Relaxed structures: P63/mmc WSe2(0001) on P-3m1 SnSe2(0001)

4 cells of WSe2(0001) on 3 of SnSe2(0001), with [2-1-10] along [1-100]; the film is strained by +0.7% and +0.7% in the plane and +0.0% along its normal. The learned potential PET-MAD placed the film on the substrate, for up to three pairs of terminations. DFT then relaxed up to 6 Å on each side of the interface, with the rest of the substrate held and the rest of the film rigid, and the same atoms of each slab alone.

The interface (56 Se, 12 Sn and 16 W atoms), relaxed in r2SCAN+rVV10:
84
Lattice="0 6.6416 0 -5.7518 -3.3208 0 0 0 61.44" pbc="T T F"
Se -3.827 -2.209 6.605
Se -5.744 1.112 6.605
Se -1.91 1.112 6.605
Sn -3.827 0.003 8.173
Sn -5.744 3.324 8.173
Sn -1.909 3.324 8.173
Se -5.747 -1.104 9.747
Se -1.912 -1.104 9.747
Se -3.83 2.217 9.747
Se -3.834 -2.214 12.78
Se -1.917 1.107 12.78
Se 0 4.428 12.78
Sn -3.834 0 14.355
Sn 0 0 14.355
Sn -1.917 3.321 14.355
Se -1.917 -1.107 15.931
Se -3.834 2.214 15.931
Se 0 2.214 15.931
Se -3.834 -2.214 19
Se -1.917 1.107 19
Se 0 4.428 19
Sn -3.834 0 20.576
Sn 0 0 20.576
Sn -1.917 3.321 20.576
Se -1.917 -1.107 22.151
Se -3.834 2.214 22.151
Se 0 2.214 22.151
Se -3.845 -2.207 25.169
Se -5.746 1.114 25.17
Se -1.919 1.098 25.167
Sn -3.836 0.002 26.747
Sn -0.004 0.002 26.747
Sn -1.919 3.323 26.725
Se -3.821 2.224 28.312
Se -0.02 2.224 28.314
Se -1.92 5.522 28.317
Se -4.756 -1.505 31.744
Se -1.889 0.17 31.741
Se -4.776 1.816 31.745
Se -1.89 3.479 31.734
W -3.806 0.16 33.4
W -0.926 1.824 33.398
W -3.805 3.475 33.399
W -0.938 5.142 33.398
Se -4.762 -1.503 35.056
Se -1.889 0.164 35.056
Se -4.77 1.818 35.056
Se -1.889 3.48 35.056
Se -3.808 0.159 38.281
Se -0.932 1.819 38.281
Se -3.808 3.48 38.281
Se -0.932 5.14 38.281
W -4.765 -1.502 39.941
W -1.889 0.158 39.941
W -4.765 1.819 39.941
W -1.889 3.479 39.941
Se -3.808 0.159 41.601
Se -0.932 1.819 41.601
Se -3.808 3.48 41.601
Se -0.932 5.14 41.601
Se -4.764 -1.504 44.828
Se -1.889 0.157 44.828
Se -4.764 1.817 44.828
Se -1.889 3.478 44.828
W -3.807 0.157 46.487
W -0.931 1.818 46.487
W -3.807 3.478 46.487
W -0.931 5.139 46.487
Se -4.764 -1.504 48.146
Se -1.888 0.157 48.146
Se -4.764 1.817 48.146
Se -1.888 3.478 48.146
Se -3.804 0.16 51.466
Se -0.928 1.821 51.466
Se -3.804 3.481 51.466
Se -0.928 5.141 51.466
W -4.762 -1.5 53.119
W -1.886 0.16 53.119
W -4.762 1.821 53.119
W -1.886 3.481 53.119
Se -3.802 0.16 54.776
Se -0.926 1.821 54.776
Se -3.802 3.481 54.776
Se -0.926 5.141 54.776

The strained slab of P63/mmc WSe2(0001) alone (32 Se and 16 W atoms), relaxed in r2SCAN+rVV10:
48
Lattice="0 6.6416 0 -5.7518 -3.3208 0 0 0 38.4" pbc="T T F"
Se -4.766 -1.48 7.655
Se -1.89 0.181 7.655
Se -4.766 1.841 7.655
Se -1.891 3.502 7.655
W -3.808 0.181 9.312
W -0.932 1.841 9.313
W -3.807 3.502 9.313
W -0.932 5.162 9.312
Se -4.766 -1.479 10.972
Se -1.89 0.181 10.972
Se -4.766 1.841 10.972
Se -1.89 3.502 10.972
Se -3.825 0.171 14.266
Se -0.949 1.832 14.266
Se -3.825 3.492 14.266
Se -0.949 5.153 14.266
W -4.783 -1.489 15.926
W -1.907 0.171 15.926
W -4.783 1.831 15.926
W -1.907 3.492 15.926
Se -3.825 0.172 17.586
Se -0.949 1.832 17.586
Se -3.825 3.492 17.586
Se -0.949 5.153 17.586
Se -4.782 -1.491 20.814
Se -1.906 0.17 20.814
Se -4.782 1.83 20.814
Se -1.906 3.49 20.814
W -3.824 0.17 22.473
W -0.948 1.83 22.473
W -3.824 3.491 22.473
W -0.948 5.151 22.473
Se -4.782 -1.491 24.132
Se -1.906 0.169 24.132
Se -4.782 1.83 24.132
Se -1.906 3.49 24.132
Se -3.822 0.173 27.451
Se -0.946 1.833 27.451
Se -3.822 3.494 27.451
Se -0.946 5.154 27.451
W -4.78 -1.487 29.105
W -1.904 0.173 29.105
W -4.78 1.833 29.105
W -1.904 3.494 29.105
Se -3.82 0.173 30.762
Se -0.944 1.833 30.762
Se -3.82 3.494 30.762
Se -0.944 5.154 30.762
